Relaxed structures from a DFT study of an O vacancy near the interface of SiO2 on 4H-SiC(11-20)

They can include metastable forms and reference structures, such as a clean host or a free molecule. Learned potentials proposed many of the starting structures, and made any amorphous part.

A periodic cell (C80H4O56Si106, charge +2), relaxed in r2SCAN:
246
Lattice="10.6618 0 0 0 10.0772 0 0.455 0.5969 26.1351" pbc="T T T"
C 8.115 2.181 0.52
Si 2.758 0.184 0.593
C 2.818 2.096 0.571
C 4.501 7.104 0.624
Si 4.546 5.203 0.701
C 9.959 7.26 0.676
Si 6.29 7.663 0.687
C 1.003 9.563 0.741
Si 8.07 0.288 0.765
Si 1.022 2.686 0.765
Si 6.325 2.788 0.78
C 0.919 4.579 0.752
C 6.325 4.654 0.826
Si 9.898 5.371 0.788
Si 1.108 7.715 0.84
C 6.383 9.579 0.751
Si 5.405 0.189 2.243
C 5.451 2.075 2.249
Si 3.679 2.695 2.185
Si 9.022 2.769 2.168
C 3.659 4.582 2.217
C 7.234 7.149 2.221
Si 3.676 7.741 2.236
Si 9.007 7.795 2.235
C 3.629 9.643 2.175
C 9.016 9.685 2.183
Si 0.126 0.214 2.252
C 0.118 2.095 2.253
C 9.011 4.659 2.265
Si 1.889 5.2 2.277
Si 7.231 5.264 2.327
C 1.927 7.077 2.32
C 2.784 2.085 3.733
C 8.122 2.115 3.717
Si 2.778 0.193 3.757
Si 8.103 0.226 3.764
Si 1.007 2.712 3.802
Si 6.337 2.714 3.794
C 1.004 4.594 3.804
C 6.331 4.601 3.811
Si 4.555 5.224 3.779
Si 9.899 5.242 3.814
C 4.577 7.125 3.753
C 9.892 7.144 3.761
Si 1.012 7.749 3.816
Si 6.345 7.76 3.782
C 1.008 9.637 3.77
C 6.333 9.644 3.754
Si 0.12 0.192 5.322
Si 5.448 0.19 5.317
C 0.119 2.083 5.32
C 5.453 2.082 5.314
Si 3.674 2.705 5.3
Si 9.009 2.716 5.305
C 3.674 4.594 5.308
C 9.005 4.603 5.325
Si 1.901 5.225 5.34
Si 7.227 5.229 5.346
C 1.902 7.12 5.328
C 7.233 7.125 5.304
Si 3.679 7.745 5.309
Si 9.004 7.755 5.316
C 3.674 9.634 5.286
C 9 9.646 5.282
Si 2.786 0.183 6.844
Si 8.115 0.189 6.847
C 2.787 2.077 6.831
C 8.118 2.082 6.835
C 4.571 7.115 6.831
C 9.9 7.122 6.84
C 1.008 9.631 6.848
C 6.341 9.63 6.84
Si 1.01 2.703 6.871
Si 6.34 2.703 6.865
C 1.013 4.591 6.865
C 6.343 4.591 6.866
Si 4.568 5.221 6.858
Si 9.9 5.225 6.868
Si 1.015 7.743 6.867
Si 6.345 7.742 6.852
C 5.453 2.072 8.394
C 10.783 2.074 8.404
Si 3.675 2.694 8.383
Si 9.008 2.699 8.394
C 3.682 4.582 8.389
C 9.014 4.587 8.391
Si 1.908 5.216 8.408
Si 7.239 5.217 8.404
C 1.909 7.112 8.388
C 7.241 7.111 8.375
Si 3.685 7.733 8.377
Si 9.015 7.738 8.39
C 3.677 9.621 8.373
C 9.007 9.627 8.375
Si 5.453 10.255 8.391
Si 10.783 10.258 8.399
C 2.785 2.061 9.906
C 8.117 2.067 9.926
Si 6.341 2.689 9.946
C 1.025 4.579 9.944
C 6.355 4.577 9.937
Si 4.58 5.206 9.934
Si 9.912 5.211 9.93
C 4.585 7.099 9.894
C 9.917 7.106 9.916
Si 1.026 7.732 9.931
Si 6.36 7.73 9.917
C 1.008 9.624 9.932
C 6.342 9.619 9.921
Si 2.786 10.245 9.922
Si 8.118 10.25 9.924
Si 1.011 2.692 9.957
Si 3.669 2.676 11.443
C 7.279 7.099 11.437
Si 3.7 7.709 11.428
C 5.444 2.062 11.485
C 10.773 2.076 11.514
Si 9.003 2.687 11.47
C 3.694 4.558 11.469
C 9.033 4.575 11.462
Si 1.928 5.205 11.484
Si 7.255 5.203 11.472
C 1.926 7.099 11.451
Si 9.048 7.73 11.463
C 3.676 9.599 11.453
C 9.006 9.617 11.456
Si 5.441 10.248 11.462
Si 10.781 10.255 11.482
C 2.739 2.027 12.923
C 4.653 7.024 12.893
Si 6.385 7.729 12.948
C 8.087 2.036 13.002
Si 6.333 2.676 13.044
C 6.379 4.559 13.028
Si 4.599 5.148 13.017
Si 9.951 5.219 12.982
C 9.952 7.102 13.008
Si 1.071 7.733 13.003
C 1 9.608 13.016
C 6.308 9.618 12.991
Si 2.767 10.224 12.99
Si 8.086 10.216 12.993
Si 1.022 2.713 13.068
C 1.082 4.61 13.058
Si 3.861 7.666 14.387
Si 3.57 2.577 14.452
Si 8.978 2.71 14.452
C 9.038 4.59 14.495
Si 7.288 5.282 14.505
C 7.264 7.142 14.494
C 2.079 7.189 14.51
Si 9.023 7.685 14.537
C 3.728 9.508 14.474
C 8.989 9.542 14.477
Si 10.7 10.195 14.524
C 5.361 2.022 14.571
C 10.727 2.015 14.591
C 3.73 4.483 14.62
Si 1.993 5.31 14.608
Si 5.454 10.206 14.582
H 8.493 9.923 15.378
H 2.88 2.059 15.648
O 4.753 7.242 15.733
O 0.962 5.045 15.841
O 6.198 9.443 15.845
O 3.057 9.47 15.795
O 5.497 2.668 15.885
O 6.44 4.999 15.879
Si 10.015 5.287 15.932
O 9.691 6.899 15.874
Si 6.29 7.794 15.945
Si 1.798 8.383 15.922
O 0.556 9.424 15.882
O 8.464 2.309 15.981
O 0.36 2.407 15.999
Si 5.006 4.252 16.01
Si 9.707 2.766 16.942
O 9.622 4.381 17.247
O 1.76 7.519 17.285
O 6.947 7.441 17.405
O 4.436 4.516 17.501
O 9.723 1.966 18.33
Si 1.908 7.714 18.858
Si 7.242 8.074 18.855
O 8.749 8.719 18.907
Si 4.667 4.157 19.04
O 3.504 7.871 19.135
O 0.842 8.912 19.228
O 5.999 9.076 19.163
O 4.292 2.636 19.377
O 6.216 4.306 19.484
O 3.68 10.281 19.571
O 1.504 6.449 19.801
Si 4.514 8.943 19.794
Si 10.027 9.121 19.811
Si 9.399 1.989 19.898
O 3.778 5.113 19.976
O 7.251 7.037 20.11
O 7.868 2.365 20.212
Si 3.497 1.602 20.29
O 9.754 0.498 20.442
O 1.942 2.006 20.354
O 10.274 3.059 20.716
Si 6.992 3.611 20.72
Si 2.511 5.646 20.795
O 10.077 8.16 21.184
Si 1.087 2.944 21.335
O 7.828 4.834 21.395
O 4.695 8.592 21.369
O 1.687 4.436 21.47
Si 7.167 6.291 21.52
O 4.034 1.45 21.819
O 5.996 3.111 21.876
O 3.064 6.593 22
O 5.714 6.339 22.204
Si 4.444 7.355 22.372
O 8.146 7.075 22.647
Si 9.486 7.859 22.574
Si 5.22 2.009 22.737
O 1.06 2.271 22.821
O 6.292 0.784 23.129
O 4.404 7.91 23.885
O 10.149 8.403 23.875
O 8.216 2.193 23.974
O 10.15 3.931 23.998
O 4.619 2.705 24.067
Si 0.935 3.193 24.14
O 2.348 3.998 24.283
Si 7.327 0.929 24.359
O 7.616 4.668 24.404
Si 8.773 3.518 24.785
Si 3.729 3.6 25.099
O 8.784 10.129 25.245
Si 3.915 8.378 25.346
Si 10.122 9.043 25.403
O 3.826 10.018 25.441
O 4.39 5.051 25.488
Si 7.726 5.86 25.53
O 7.449 7.493 25.465
O 6.36 0.645 25.612
O 0.75 2.552 25.614
O 2.386 7.83 25.621
O 0.638 10.147 25.623
H 6.04 3.023 25.714
O 9.348 5.647 25.678
H 1.909 5.559 26.014

A periodic cell (C80H4O56Si106, charge +2), relaxed in r2SCAN:
246
Lattice="10.6618 0 0 0 10.0772 0 0.455 0.5969 26.1351" pbc="T T T"
C 8.12 2.096 0.522
Si 2.815 0.137 0.608
C 2.844 2.047 0.581
C 4.554 7.046 0.641
C 6.423 9.49 0.584
Si 8.123 0.211 0.728
Si 1.041 2.611 0.744
Si 4.581 5.152 0.688
C 10.052 7.201 0.728
Si 6.348 7.589 0.654
C 1.086 9.492 0.733
Si 6.347 2.7 0.753
C 0.946 4.508 0.758
C 6.348 4.568 0.803
Si 9.931 5.329 0.764
Si 1.177 7.641 0.872
Si 5.455 0.133 2.143
Si 9.035 2.711 2.125
Si 0.133 0.154 2.215
C 0.134 2.037 2.248
C 5.474 2.018 2.25
Si 3.709 2.646 2.17
C 3.693 4.53 2.225
C 7.276 7.085 2.219
Si 3.728 7.687 2.232
Si 9.051 7.749 2.224
C 3.68 9.59 2.185
C 9.021 9.638 2.232
C 9.039 4.602 2.258
Si 1.918 5.141 2.266
Si 7.256 5.201 2.291
C 1.988 7.014 2.361
Si 2.814 0.15 3.741
C 2.806 2.041 3.734
C 8.145 2.071 3.715
C 6.364 9.597 3.712
Si 8.136 0.179 3.757
Si 1.025 2.663 3.779
Si 6.362 2.665 3.77
C 1.027 4.544 3.808
C 6.358 4.553 3.805
Si 4.584 5.182 3.764
Si 9.919 5.197 3.792
C 4.618 7.079 3.766
C 9.924 7.097 3.776
Si 1.046 7.701 3.815
Si 6.386 7.712 3.757
C 1.038 9.591 3.753
Si 0.143 0.155 5.302
Si 5.472 0.152 5.277
C 0.138 2.044 5.318
C 5.473 2.043 5.31
Si 3.695 2.67 5.281
Si 9.028 2.681 5.281
C 3.697 4.558 5.311
C 9.028 4.565 5.326
Si 1.923 5.19 5.326
Si 7.251 5.195 5.323
C 1.931 7.084 5.343
C 7.262 7.09 5.306
Si 3.709 7.708 5.301
Si 9.033 7.719 5.31
C 3.699 9.596 5.288
C 9.024 9.609 5.296
Si 2.809 0.156 6.832
Si 8.137 0.161 6.838
C 2.805 2.049 6.83
C 8.136 2.054 6.834
Si 6.361 2.677 6.844
Si 4.588 5.196 6.844
C 4.595 7.089 6.84
C 9.924 7.095 6.85
Si 6.369 7.715 6.839
C 1.032 9.604 6.844
C 6.363 9.603 6.826
Si 1.03 2.677 6.851
C 1.033 4.563 6.868
C 6.363 4.563 6.863
Si 9.921 5.201 6.852
Si 1.04 7.715 6.864
C 5.467 2.053 8.39
C 10.797 2.057 8.401
Si 3.691 2.68 8.366
Si 9.025 2.685 8.374
C 3.7 4.566 8.39
C 9.031 4.57 8.391
Si 1.926 5.202 8.397
Si 7.257 5.203 8.387
C 1.929 7.096 8.4
C 7.26 7.095 8.38
Si 3.705 7.716 8.374
Si 9.035 7.721 8.384
C 3.696 9.604 8.376
C 9.025 9.61 8.378
Si 5.47 10.236 8.372
Si 10.8 10.241 8.386
C 2.795 2.053 9.902
C 8.128 2.059 9.923
Si 1.022 2.69 9.938
Si 6.356 2.687 9.922
C 1.039 4.574 9.944
C 6.369 4.57 9.935
Si 4.594 5.203 9.922
Si 9.927 5.208 9.918
C 4.6 7.093 9.906
C 9.932 7.101 9.921
Si 1.042 7.725 9.932
Si 6.376 7.721 9.913
C 1.024 9.617 9.93
C 6.357 9.611 9.917
Si 2.8 10.237 9.916
Si 8.133 10.242 9.916
Si 3.674 2.685 11.424
C 7.289 7.102 11.447
Si 3.712 7.712 11.434
C 5.448 2.061 11.479
C 10.781 2.08 11.512
Si 9.01 2.697 11.453
C 3.705 4.563 11.468
C 9.044 4.579 11.459
Si 1.939 5.215 11.478
Si 7.269 5.208 11.46
C 1.939 7.106 11.468
Si 9.062 7.734 11.46
C 3.688 9.602 11.462
C 9.017 9.622 11.454
Si 5.452 10.244 11.454
Si 10.792 10.258 11.473
C 2.748 2.039 12.92
C 4.654 7.044 12.916
C 8.083 2.045 13.005
Si 6.338 2.697 13.004
C 6.383 4.567 13.026
Si 4.606 5.165 13.013
Si 9.961 5.24 12.975
C 9.963 7.122 13.008
Si 6.397 7.733 12.961
Si 1.083 7.75 13.02
C 1.008 9.627 13.011
C 6.316 9.627 12.989
Si 2.774 10.237 12.993
Si 8.098 10.226 12.991
Si 1.021 2.739 13.055
C 1.094 4.631 13.056
Si 3.549 2.62 14.444
Si 8.98 2.747 14.449
Si 3.875 7.675 14.428
C 9.05 4.623 14.482
Si 7.304 5.3 14.506
C 7.27 7.159 14.511
Si 9.032 7.709 14.536
C 3.718 9.543 14.513
C 8.996 9.567 14.473
Si 10.708 10.232 14.511
C 5.36 2.029 14.616
C 10.728 2.05 14.582
C 3.737 4.505 14.613
Si 2 5.34 14.614
C 2.086 7.231 14.556
Si 5.492 10.202 14.591
H 8.514 9.949 15.381
H 2.886 2.081 15.648
O 0.973 5.077 15.84
O 4.772 7.26 15.757
O 3.078 9.495 15.819
O 6.222 9.458 15.847
O 5.522 2.684 15.857
O 6.453 4.982 15.866
Si 10.025 5.333 15.93
O 9.717 6.943 15.856
O 0.579 9.514 15.868
O 8.465 2.347 15.966
O 0.348 2.456 15.969
Si 4.995 4.3 16.026
Si 6.315 7.81 15.998
Si 1.776 8.434 16.003
Si 9.698 2.824 16.947
O 9.602 4.442 17.219
O 6.96 7.483 17.44
O 1.587 7.664 17.389
O 4.392 4.579 17.47
O 9.73 2.089 18.338
Si 7.09 8.182 18.92
Si 1.597 7.796 19.009
O 8.488 9.013 18.986
Si 4.555 4.295 19.061
O 5.72 9.04 19.058
O 4.202 2.76 19.326
O 3.18 8.005 19.295
O 0.482 8.895 19.442
O 6.082 4.514 19.509
O 3.579 10.416 19.565
O 1.262 6.443 19.84
Si 4.303 9.025 19.837
Si 9.332 2.223 19.902
O 3.578 5.249 19.883
O 7.801 2.653 20.086
Si 9.694 9.305 20.054
O 7.139 7.167 20.157
Si 3.377 1.75 20.255
O 1.819 2.151 20.25
O 9.655 0.774 20.483
O 10.214 3.286 20.718
Si 6.908 3.827 20.73
Si 2.356 5.732 20.817
Si 1.016 3.032 21.332
O 7.74 5.016 21.441
O 4.571 8.696 21.398
O 9.424 8.602 21.473
O 1.688 4.476 21.558
Si 7.064 6.473 21.613
O 3.867 1.682 21.79
O 5.93 3.22 21.843
O 2.912 6.716 21.98
O 5.511 6.329 22.068
Si 4.331 7.402 22.344
Si 5.144 2.098 22.678
O 1.026 2.258 22.769
O 7.767 7.309 22.809
O 6.097 0.812 22.923
Si 8.711 8.632 22.932
O 8.197 1.93 23.916
O 4.399 7.885 23.885
Si 7.383 10.572 23.883
O 9.972 8.341 23.955
O 4.605 2.736 24.065
Si 0.899 3.089 24.148
O 10.09 3.758 24.056
O 2.289 3.94 24.328
O 7.621 4.501 24.429
Si 8.691 3.249 24.72
Si 3.703 3.579 25.094
O 6.539 10.409 25.344
Si 3.969 8.33 25.358
Si 10.289 8.957 25.399
O 4.367 5.021 25.504
Si 7.784 5.751 25.487
O 7.467 7.381 25.479
O 0.974 9.925 25.52
O 3.891 9.968 25.478
O 0.784 2.412 25.625
O 9.17 10.123 25.552
H 6.047 2.822 25.731
O 9.392 5.625 25.667
O 2.48 7.721 25.694
H 1.93 5.494 26.019

A periodic cell (C80H4O56Si106, charge +1, net moment 1 μB), relaxed in r2SCAN:
246
Lattice="10.6618 0 0 0 10.0772 0 0.455 0.5969 26.1351" pbc="T T T"
C 8.125 2.126 0.53
Si 2.78 0.16 0.615
C 2.815 2.093 0.555
Si 8.139 0.187 0.718
Si 4.55 5.21 0.729
C 4.545 7.096 0.657
C 10.03 7.214 0.721
Si 6.34 7.623 0.699
C 6.416 9.521 0.735
Si 1.002 2.64 0.757
Si 6.386 2.733 0.807
C 0.923 4.534 0.779
C 6.316 4.587 0.794
Si 9.914 5.348 0.792
C 1.062 9.517 0.754
Si 1.157 7.67 0.879
Si 5.432 0.142 2.221
Si 0.123 0.167 2.235
C 5.45 2.036 2.219
Si 3.677 2.68 2.174
Si 9.03 2.732 2.17
C 3.674 4.56 2.237
C 7.263 7.093 2.234
Si 9.043 7.762 2.235
C 3.659 9.625 2.192
C 9.012 9.652 2.234
C 0.119 2.053 2.256
C 9.02 4.619 2.273
Si 1.898 5.169 2.294
Si 7.243 5.215 2.32
Si 3.704 7.719 2.254
C 1.968 7.038 2.364
C 2.791 2.063 3.729
C 8.125 2.086 3.723
Si 2.79 0.17 3.756
Si 8.122 0.191 3.771
Si 1.008 2.683 3.798
Si 6.347 2.687 3.787
C 1.009 4.563 3.818
C 6.338 4.57 3.811
Si 4.565 5.203 3.789
Si 9.904 5.215 3.817
C 4.6 7.102 3.773
C 9.909 7.115 3.782
Si 1.029 7.72 3.828
Si 6.368 7.727 3.782
C 1.02 9.61 3.768
C 6.349 9.615 3.752
Si 0.127 0.168 5.318
Si 5.456 0.164 5.308
C 0.123 2.059 5.322
C 5.455 2.058 5.305
Si 3.677 2.685 5.295
Si 9.012 2.693 5.305
C 3.68 4.574 5.317
C 9.011 4.579 5.333
Si 1.905 5.204 5.346
Si 7.236 5.207 5.345
C 1.914 7.099 5.347
C 7.246 7.102 5.314
Si 3.69 7.725 5.316
Si 9.017 7.733 5.324
C 3.68 9.614 5.293
C 9.007 9.624 5.303
Si 2.791 0.167 6.845
C 2.789 2.062 6.831
C 8.12 2.066 6.839
C 4.578 7.1 6.842
C 6.345 9.615 6.841
Si 8.121 0.171 6.851
Si 1.012 2.686 6.869
Si 6.343 2.687 6.859
C 1.016 4.574 6.872
C 6.346 4.574 6.866
Si 4.571 5.206 6.861
Si 9.904 5.209 6.871
C 9.907 7.105 6.854
Si 1.022 7.727 6.875
Si 6.352 7.727 6.854
C 1.014 9.615 6.853
C 5.453 2.062 8.392
C 10.782 2.064 8.407
Si 3.675 2.685 8.381
Si 9.007 2.689 8.394
C 3.683 4.573 8.391
C 9.015 4.577 8.395
Si 1.909 5.206 8.411
Si 7.24 5.207 8.404
C 1.912 7.102 8.4
C 7.244 7.102 8.383
Si 3.688 7.724 8.383
Si 9.018 7.729 8.395
C 3.678 9.612 8.378
C 9.008 9.617 8.384
Si 5.454 10.245 8.389
Si 10.784 10.248 8.4
C 2.782 2.057 9.905
C 8.114 2.064 9.928
Si 6.339 2.686 9.944
C 1.023 4.575 9.946
C 6.353 4.574 9.937
Si 4.578 5.203 9.932
Si 9.91 5.208 9.931
C 4.585 7.096 9.901
C 9.916 7.103 9.924
Si 1.025 7.729 9.938
Si 6.359 7.727 9.921
C 1.007 9.62 9.936
C 6.34 9.616 9.923
Si 2.785 10.241 9.924
Si 8.117 10.246 9.928
Si 1.008 2.688 9.958
Si 3.663 2.679 11.442
C 7.274 7.103 11.444
Si 3.698 7.712 11.433
C 5.439 2.065 11.485
C 10.768 2.079 11.517
Si 8.998 2.69 11.472
C 3.69 4.56 11.463
C 9.028 4.577 11.462
Si 1.923 5.208 11.485
Si 7.252 5.206 11.471
C 1.923 7.102 11.461
Si 9.044 7.734 11.467
C 3.672 9.602 11.457
C 9.001 9.62 11.46
Si 5.437 10.251 11.464
Si 10.776 10.257 11.484
C 2.73 2.033 12.919
C 4.646 7.034 12.899
C 8.08 2.046 13.002
Si 6.326 2.687 13.046
C 6.373 4.569 13.024
Si 4.592 5.158 13.007
Si 9.944 5.228 12.98
C 9.948 7.111 13.009
Si 1.066 7.742 13.013
Si 6.379 7.738 12.957
C 0.993 9.618 13.018
C 6.301 9.629 12.994
Si 2.759 10.231 12.994
Si 8.079 10.226 12.997
Si 1.013 2.722 13.073
C 1.074 4.619 13.055
Si 3.56 2.593 14.446
Si 3.853 7.678 14.396
Si 8.968 2.727 14.454
C 9.031 4.607 14.489
Si 7.283 5.299 14.503
C 2.071 7.203 14.525
C 7.257 7.158 14.502
Si 9.017 7.699 14.538
C 3.718 9.521 14.48
C 8.982 9.555 14.478
Si 10.692 10.212 14.526
C 5.349 2.04 14.575
C 10.714 2.031 14.601
C 3.717 4.498 14.589
Si 1.985 5.324 14.604
Si 5.443 10.222 14.588
H 8.489 9.932 15.382
H 2.858 2.083 15.639
O 4.75 7.258 15.734
O 0.955 5.05 15.834
O 3.052 9.48 15.803
O 6.191 9.463 15.844
O 5.458 2.699 15.889
O 6.429 5.009 15.866
Si 10.01 5.307 15.928
O 9.694 6.918 15.865
Si 1.785 8.399 15.948
O 0.553 9.451 15.877
O 8.438 2.335 15.975
O 0.329 2.42 16.013
Si 4.978 4.293 15.984
Si 6.286 7.815 15.967
Si 9.671 2.795 16.956
O 9.598 4.415 17.235
O 1.703 7.566 17.319
O 4.338 4.644 17.416
O 6.928 7.478 17.425
O 9.655 2.044 18.357
Si 1.795 7.786 18.907
Si 7.193 8.123 18.893
O 8.663 8.823 18.933
Si 4.565 4.278 18.959
O 4.005 2.804 19.236
O 3.381 8.005 19.179
O 5.913 9.094 19.157
O 6.144 4.3 19.301
O 0.716 8.952 19.27
O 3.704 10.412 19.582
O 1.442 6.484 19.813
Si 4.445 9.022 19.827
Si 9.304 2.058 19.927
O 3.786 5.292 19.923
Si 9.913 9.163 19.931
O 7.197 7.08 20.125
Si 3.272 1.735 20.157
O 1.686 2 20.187
O 7.756 2.415 20.195
O 9.685 0.593 20.464
Si 6.886 3.702 20.605
O 10.146 3.158 20.761
Si 2.485 5.703 20.782
Si 0.992 2.975 21.278
O 7.731 4.866 21.324
O 9.908 8.252 21.272
O 1.741 4.401 21.375
O 4.61 8.666 21.402
Si 7.184 6.365 21.569
O 3.665 1.781 21.737
O 5.763 3.281 21.681
O 3.034 6.611 22.015
O 5.677 6.377 22.173
Si 4.419 7.382 22.371
Si 4.886 2.32 22.584
O 8.133 7.05 22.695
Si 9.112 8.353 22.682
O 1.051 2.301 22.769
O 5.803 1.091 23.15
O 4.408 7.907 23.9
O 10.171 8.277 23.933
O 8.035 2.114 24.038
O 4.483 3.035 23.972
O 10.055 3.796 23.983
Si 0.866 3.144 24.129
O 2.187 4.085 24.327
Si 6.657 1.434 24.442
O 7.586 4.606 24.423
Si 8.71 3.425 24.792
Si 3.584 3.734 25.114
Si 3.95 8.356 25.367
Si 10.279 8.975 25.382
O 4.303 5.129 25.534
Si 7.755 5.83 25.505
O 7.462 7.444 25.491
O 0.927 9.972 25.536
O 3.832 9.999 25.462
O 9.091 10.075 25.509
O 6.364 10.404 25.529
O 0.744 2.478 25.607
H 6.172 2.717 25.586
O 9.362 5.593 25.692
O 2.464 7.746 25.697
H 1.895 5.544 26.046

A periodic cell (C80H4O56Si106, charge +1, net moment 1 μB), relaxed in r2SCAN:
246
Lattice="10.6618 0 0 0 10.0772 0 0.455 0.5969 26.1351" pbc="T T T"
C 8.106 2.18 0.521
Si 2.743 0.19 0.591
C 2.81 2.103 0.573
C 4.492 7.11 0.628
Si 8.068 0.281 0.745
Si 4.542 5.21 0.697
C 9.952 7.271 0.671
Si 6.282 7.667 0.683
C 0.989 9.571 0.737
C 6.374 9.582 0.747
Si 1.015 2.694 0.761
Si 6.319 2.792 0.774
C 0.91 4.586 0.752
C 6.318 4.659 0.82
Si 9.888 5.388 0.777
Si 1.093 7.723 0.835
Si 0.115 0.219 2.246
Si 5.398 0.194 2.234
Si 3.672 2.701 2.18
Si 9.013 2.774 2.157
C 3.652 4.589 2.217
C 7.228 7.154 2.222
Si 3.666 7.747 2.231
Si 9.004 7.802 2.219
C 3.62 9.65 2.176
C 9.006 9.692 2.184
C 0.11 2.102 2.253
C 5.444 2.081 2.25
C 9.005 4.665 2.261
Si 1.881 5.209 2.271
Si 7.225 5.27 2.317
C 1.919 7.085 2.319
C 2.777 2.091 3.733
C 8.116 2.121 3.716
Si 2.771 0.199 3.752
Si 8.097 0.23 3.755
Si 0.999 2.718 3.796
Si 6.331 2.719 3.788
C 0.997 4.601 3.803
C 6.325 4.607 3.808
Si 4.549 5.23 3.773
Si 9.891 5.248 3.806
C 4.57 7.131 3.753
C 9.884 7.151 3.758
Si 1.005 7.755 3.811
Si 6.34 7.765 3.775
C 1 9.643 3.77
C 6.326 9.649 3.752
Si 0.114 0.198 5.317
Si 5.443 0.195 5.311
C 0.113 2.088 5.32
C 5.447 2.088 5.314
Si 3.668 2.71 5.296
Si 9.002 2.721 5.299
C 3.668 4.6 5.307
C 8.999 4.608 5.323
Si 1.894 5.231 5.335
Si 7.221 5.235 5.339
C 1.896 7.126 5.327
C 7.227 7.13 5.303
Si 3.673 7.75 5.305
Si 8.998 7.76 5.31
C 3.667 9.64 5.286
C 8.993 9.652 5.282
Si 2.781 0.188 6.841
Si 8.11 0.194 6.842
C 2.782 2.082 6.831
C 8.113 2.087 6.834
C 4.566 7.12 6.83
C 9.895 7.127 6.839
Si 6.34 7.747 6.848
C 1.003 9.636 6.847
C 6.335 9.635 6.838
Si 1.005 2.708 6.867
Si 6.335 2.708 6.861
C 1.008 4.596 6.864
C 6.338 4.596 6.863
Si 4.562 5.226 6.854
Si 9.895 5.23 6.862
Si 1.01 7.748 6.864
C 5.449 2.077 8.394
C 10.778 2.079 8.404
Si 3.671 2.699 8.381
Si 9.003 2.704 8.39
C 3.678 4.587 8.388
C 9.01 4.592 8.389
Si 1.904 5.221 8.405
Si 7.234 5.222 8.4
C 1.905 7.117 8.387
C 7.237 7.116 8.374
Si 3.681 7.738 8.376
Si 9.012 7.743 8.386
C 3.672 9.626 8.373
C 9.003 9.632 8.374
Si 5.449 10.259 8.388
Si 10.779 10.263 8.396
C 2.781 2.065 9.906
C 8.114 2.072 9.925
Si 6.337 2.694 9.944
C 1.022 4.583 9.942
C 6.352 4.582 9.935
Si 4.576 5.21 9.932
Si 9.909 5.216 9.927
C 4.582 7.104 9.894
C 9.913 7.111 9.914
Si 1.023 7.736 9.93
Si 6.357 7.734 9.916
C 1.005 9.628 9.931
C 6.338 9.623 9.92
Si 2.783 10.249 9.922
Si 8.115 10.254 9.923
Si 1.007 2.696 9.956
Si 3.665 2.68 11.443
C 7.276 7.103 11.437
Si 3.699 7.712 11.43
C 5.442 2.066 11.484
C 10.771 2.08 11.515
Si 9 2.691 11.469
C 3.692 4.562 11.469
C 9.031 4.579 11.459
Si 1.925 5.209 11.483
Si 7.253 5.207 11.47
C 1.924 7.103 11.452
Si 9.046 7.734 11.462
C 3.674 9.603 11.454
C 9.003 9.621 11.454
Si 5.439 10.251 11.463
Si 10.778 10.258 11.482
C 2.737 2.03 12.923
C 4.651 7.028 12.896
C 8.085 2.04 12.999
Si 6.331 2.68 13.043
C 6.378 4.563 13.024
Si 4.598 5.152 13.019
Si 9.95 5.223 12.98
C 9.952 7.106 13.005
Si 1.072 7.736 13.007
Si 6.385 7.732 12.952
C 0.998 9.612 13.014
C 6.306 9.621 12.99
Si 2.765 10.227 12.994
Si 8.084 10.22 12.994
Si 1.019 2.717 13.071
C 1.081 4.614 13.055
Si 3.863 7.669 14.396
Si 3.57 2.581 14.452
Si 8.976 2.715 14.452
C 9.038 4.594 14.489
Si 7.289 5.287 14.503
C 7.264 7.146 14.494
C 2.08 7.191 14.514
Si 9.023 7.687 14.537
C 3.725 9.511 14.478
C 8.988 9.545 14.476
Si 10.7 10.198 14.526
C 5.36 2.023 14.569
C 10.723 2.018 14.595
C 3.73 4.485 14.619
Si 1.994 5.314 14.61
Si 5.452 10.207 14.585
H 8.494 9.923 15.379
H 2.876 2.06 15.645
O 4.762 7.246 15.735
O 0.961 5.039 15.836
O 6.201 9.446 15.843
O 3.057 9.468 15.799
O 5.491 2.666 15.884
O 6.443 4.992 15.871
Si 10.014 5.288 15.931
O 9.698 6.9 15.864
Si 1.796 8.379 15.94
O 0.559 9.425 15.876
O 8.453 2.315 15.973
O 0.345 2.407 16.004
Si 5.008 4.252 16.017
Si 6.302 7.798 15.964
Si 9.689 2.765 16.953
O 9.611 4.385 17.238
O 1.751 7.513 17.294
O 6.979 7.44 17.403
O 4.44 4.518 17.499
O 9.689 1.975 18.335
Si 1.897 7.727 18.878
Si 7.281 8.032 18.888
O 8.769 8.694 18.945
Si 4.678 4.198 19.054
O 3.489 7.941 19.111
O 0.83 8.904 19.242
O 6.032 9.033 19.168
O 4.102 2.763 19.445
O 6.244 4.193 19.434
O 3.832 10.347 19.529
O 1.551 6.43 19.803
Si 4.546 8.948 19.79
Si 9.414 1.968 19.92
Si 10.027 9.068 19.917
O 3.916 5.285 19.955
O 7.239 6.958 20.097
Si 3.473 1.591 20.315
O 7.891 2.338 20.273
O 9.782 0.495 20.45
O 1.885 1.819 20.398
O 10.31 3.071 20.686
Si 7.002 3.594 20.732
Si 2.585 5.646 20.784
O 10.081 8.134 21.227
Si 1.113 2.893 21.311
O 1.858 4.325 21.356
O 7.815 4.814 21.405
O 4.67 8.589 21.367
Si 7.239 6.315 21.576
O 4.014 1.442 21.842
O 5.969 3.101 21.865
O 3.091 6.56 22.034
O 5.755 6.361 22.232
Si 4.471 7.346 22.377
O 8.21 7.075 22.643
Si 9.813 7.394 22.619
Si 5.214 2.001 22.742
O 1.055 2.29 22.825
O 6.279 0.777 23.132
O 4.404 7.923 23.889
O 10.126 8.428 23.856
O 8.2 2.182 23.971
O 10.131 3.925 24.01
O 4.611 2.709 24.071
Si 0.921 3.204 24.14
Si 7.343 0.89 24.343
O 2.334 4.012 24.289
O 7.596 4.655 24.412
Si 8.751 3.504 24.776
Si 3.719 3.608 25.093
Si 3.909 8.385 25.341
Si 10.132 9.027 25.331
O 8.779 10.146 25.261
O 3.819 10.025 25.446
O 4.379 5.057 25.491
Si 7.718 5.87 25.51
O 7.427 7.497 25.471
O 6.36 0.64 25.602
O 0.748 2.558 25.616
O 2.384 7.835 25.628
O 0.629 10.152 25.628
H 6.025 3.015 25.72
O 9.335 5.657 25.678
H 1.9 5.565 26.012
